Relaxed surfaces of Rh2FeSb (I4/mmm)

Miller indices refer to the conventional cell with roughly a = 4.0 Å, c = 7.3 Å. A slab's termination, or an adsorbate's site, needn't be the most stable one. Unless it was free, the lattice is the bulk crystal's, which may come from another functional.

A (112) slab (5 Fe, 10 Rh and 5 Sb atoms, net moment 20.7 μB), relaxed in r2SCAN:
20
Lattice="4.6409 0 0 0 5.698 0 0 0 23.3359" pbc="T T F"
Sb 0.356 2.849 6.909
Fe 0.365 0 7.199
Rh 2.674 1.427 7.352
Rh 2.674 4.271 7.352
Rh 0.546 1.445 9.348
Rh 0.546 4.253 9.348
Fe 2.942 2.849 9.415
Sb 2.885 0 9.494
Fe 1.143 0 11.668
Rh 3.463 1.436 11.668
Sb 1.143 2.849 11.668
Rh 3.463 4.262 11.668
Sb 4.042 0 13.842
Fe 3.984 2.849 13.921
Rh 1.739 1.445 13.988
Rh 1.739 4.253 13.988
Rh 4.253 1.427 15.984
Rh 4.253 4.271 15.984
Fe 1.921 0 16.136
Sb 1.93 2.849 16.427

A (213) slab (16 Fe, 32 Rh and 16 Sb atoms, net moment 63.9 μB), relaxed in r2SCAN:
64
Lattice="9.0094 0 0 -1.8019 9.1052 0 0 0 25.9397" pbc="T T F"
Fe -1.678 8.668 7.505
Sb 2.943 0.251 7.654
Sb 1.844 4.72 7.736
Rh 1.029 2.052 7.761
Rh 0.144 6.906 7.782
Rh 2.793 7.288 8.437
Rh 3.635 2.781 8.459
Fe 4.456 5.319 8.612
Fe 5.426 0.739 8.686
Sb 7.133 5.895 8.997
Rh 6.25 3.398 9.103
Rh 5.479 7.972 9.095
Sb 8.017 1.493 9.246
Rh 0.011 4.114 9.617
Rh -0.849 8.526 9.848
Fe 1.772 1.983 10.064
Fe 0.905 6.564 10.084
Rh 3.593 0.147 10.367
Rh 2.691 4.634 10.411
Sb 4.549 2.639 10.889
Sb 3.55 7.213 10.873
Rh 5.396 5.34 11.035
Rh 6.305 0.569 11.243
Fe 7.213 3.19 11.517
Fe 6.358 7.737 11.536
Rh -0.032 1.183 11.833
Rh -0.93 5.804 11.775
Sb 0.834 3.741 12.156
Sb 0.044 8.303 12.361
Rh 2.673 1.785 12.555
Rh 1.779 6.236 12.61
Fe 3.657 4.281 12.929
Fe 2.65 8.83 13.011
Rh 4.527 6.874 13.33
Rh 5.436 2.221 13.384
Sb 6.263 4.807 13.579
Sb 7.275 0.264 13.784
Rh 8.14 2.822 14.107
Rh 7.237 7.307 14.165
Fe 0.896 0.815 14.423
Fe -0.052 5.373 14.403
Rh 1.804 3.437 14.697
Rh 0.91 7.771 14.904
Sb 3.56 1.366 15.051
Sb 2.757 5.897 15.067
Rh 3.616 8.476 15.528
Rh 4.516 3.858 15.572
Fe 6.337 2.023 15.876
Fe 5.402 6.546 15.856
Rh 7.156 4.584 16.092
Rh 6.295 8.997 16.323
Sb 0.091 2.513 16.694
Rh 1.859 0.608 16.836
Rh 0.827 5.138 16.845
Sb -0.826 7.215 16.943
Fe 2.682 3.266 17.254
Fe 1.85 7.791 17.327
Rh 4.473 1.224 17.481
Rh 3.513 5.823 17.502
Rh 7.079 1.953 18.179
Rh 6.163 6.205 18.158
Sb 4.463 8.391 18.204
Sb 5.165 3.754 18.285
Fe 7.985 4.442 18.435

A (114) slab (14 Fe, 28 Rh and 14 Sb atoms, net moment 57.2 μB), relaxed in r2SCAN:
56
Lattice="5.698 0 0 0 13.5482 0 0 0 25.1253" pbc="T T F"
Rh 1.444 2.944 7.475
Rh 4.254 2.944 7.475
Sb 2.849 5.106 7.689
Sb 0 11.674 7.886
Fe 0 4.898 8.128
Fe 2.849 11.577 8.146
Rh 1.466 0.021 9.065
Rh 4.232 0.021 9.065
Rh 1.411 6.849 9.067
Rh 4.287 6.849 9.067
Sb 2.849 9.029 9.06
Sb 0 2.13 9.42
Fe 2.849 2.19 9.399
Fe 0 8.995 9.386
Rh 1.448 4.246 10.225
Rh 4.25 4.246 10.225
Rh 1.408 11.013 10.242
Rh 4.29 11.013 10.242
Fe 2.849 6.385 11.121
Sb 0 6.318 11.207
Fe 0 13.132 11.158
Sb 2.849 13.093 11.258
Rh 1.432 8.541 11.576
Rh 4.266 8.541 11.576
Rh 1.434 1.755 11.668
Rh 4.264 1.755 11.668
Fe 0 3.962 12.563
Sb 2.849 3.962 12.563
Sb 0 10.736 12.563
Fe 2.849 10.736 12.563
Rh 1.434 6.169 13.457
Rh 4.264 6.169 13.457
Rh 1.432 12.932 13.549
Rh 4.266 12.932 13.549
Sb 0 1.607 13.918
Sb 2.849 8.38 13.868
Fe 2.849 1.54 14.005
Fe 0 8.34 13.967
Rh 1.448 3.679 14.9
Rh 4.25 3.679 14.9
Rh 1.408 10.46 14.883
Rh 4.29 10.46 14.883
Fe 2.849 5.735 15.726
Sb 0 5.795 15.705
Fe 0 12.478 15.739
Rh 1.411 1.076 16.058
Rh 4.287 1.076 16.058
Rh 1.466 7.904 16.06
Rh 4.232 7.904 16.06
Sb 2.849 12.443 16.065
Fe 0 3.027 16.998
Fe 2.849 9.896 16.98
Sb 0 9.799 17.239
Sb 2.849 2.819 17.437
Rh 1.444 4.981 17.65
Rh 4.254 4.981 17.65
